Relaxed surfaces of Sc2RhIn (Fm-3m)

Miller indices refer to the conventional cell with roughly a = 6.8 Å. A slab's termination, or an adsorbate's site, needn't be the most stable one. Unless it was free, the lattice is the bulk crystal's, which may come from another functional.

A (110) slab (4 In, 4 Rh and 8 Sc atoms), relaxed in r2SCAN with the first 8 atoms held:
16
Lattice="4.7834 0 0 0 6.7648 0 0 0 22.0751" pbc="T T F"
In 2.392 0 9.842
Sc 0 1.691 9.842
Rh 2.392 3.382 9.842
Sc 0 5.074 9.842
Rh 0 0 12.233
Sc 2.392 1.691 12.233
In 0 3.382 12.233
Sc 2.392 5.074 12.233
In 0 3.382 7.236
Sc 2.392 1.641 7.461
Sc 2.392 5.124 7.461
Rh 0 0 7.893
Rh 2.392 3.382 14.182
Sc 0 1.742 14.614
Sc 0 5.023 14.614
In 2.392 0 14.839

A (110) slab (4 In, 4 Rh and 8 Sc atoms), relaxed in r2SCAN with the first 8 atoms held:
16
Lattice="4.7834 0 0 0 6.7648 0 0 0 22.0751" pbc="T T F"
In 0 3.382 5.986
Sc 2.392 1.641 6.211
Sc 2.392 5.124 6.211
Rh 0 0 6.643
In 2.392 0 8.592
Sc 0 1.691 8.592
Rh 2.392 3.382 8.592
Sc 0 5.074 8.592
Sc 2.392 1.658 11.041
In 0 3.382 11.033
Sc 2.392 5.107 11.041
Rh 0 0 11.274
Rh 2.392 3.382 12.974
Sc 0 1.755 13.431
Sc 0 5.01 13.431
In 2.392 0 13.607

A (110) slab with O added as an adsorbate (8 In, 1 O, 8 Rh and 16 Sc atoms), relaxed in r2SCAN with the first 16 atoms held:
33
Lattice="4.7834 6.7648 0 -4.7834 6.7648 0 0 0 22.0751" pbc="T T F"
In 0 3.382 5.986
In 0 10.147 5.986
Sc -2.392 5.124 6.211
Sc 2.392 5.124 6.211
Sc -2.392 8.405 6.211
Sc 2.392 8.405 6.211
Rh 0 0 6.643
Rh 0 6.765 6.643
Sc 0 1.691 8.592
Rh -2.392 3.382 8.592
Rh 2.392 3.382 8.592
Sc 0 5.074 8.592
In -2.392 6.765 8.592
In 2.392 6.765 8.592
Sc 0 8.456 8.592
Sc 0 11.838 8.592
In -0.156 3.382 11.013
Sc -2.534 5.067 11
Sc 2.269 5.139 11.047
Rh 4.674 6.713 11.035
Rh -0.11 6.817 11.035
Sc -2.514 8.391 11.047
Sc 2.25 8.463 11
In -0.203 10.147 11.008
Rh 2.126 10.147 12.941
Rh -2.268 10.147 13.031
Sc -0.164 8.506 13.386
Sc -0.164 11.789 13.386
Sc 0.003 1.797 13.535
Sc 0.003 4.968 13.535
In -2.475 6.591 13.581
In 2.309 6.938 13.581
O 0.792 3.382 14.318

A (110) slab with O added as an adsorbate (8 In, 1 O, 8 Rh and 16 Sc atoms), relaxed in r2SCAN with the first 16 atoms held:
33
Lattice="4.7834 6.7648 0 -4.7834 6.7648 0 0 0 22.0751" pbc="T T F"
In 0 3.382 5.986
In 0 10.147 5.986
Sc -2.392 5.124 6.211
Sc 2.392 5.124 6.211
Sc -2.392 8.405 6.211
Sc 2.392 8.405 6.211
Rh 0 0 6.643
Rh 0 6.765 6.643
Sc 0 1.691 8.592
Rh -2.392 3.382 8.592
Rh 2.392 3.382 8.592
Sc 0 5.074 8.592
In -2.392 6.765 8.592
In 2.392 6.765 8.592
Sc 0 8.456 8.592
Sc 0 11.838 8.592
Sc -2.386 5.092 11.003
Sc 2.386 5.092 11.003
Rh 0 6.872 10.96
Sc -2.397 8.438 11.003
Sc 2.397 8.438 11.003
In 0 10.147 10.988
Rh 0 13.422 10.96
In 0 3.383 11.177
Rh -2.149 10.147 12.916
Rh 2.149 10.147 12.916
Sc 0 8.497 13.374
Sc 0 11.799 13.373
In -2.392 6.766 13.522
In 2.392 6.766 13.522
Sc 0 1.841 13.752
Sc 0 4.926 13.751
O 0 3.384 14.818
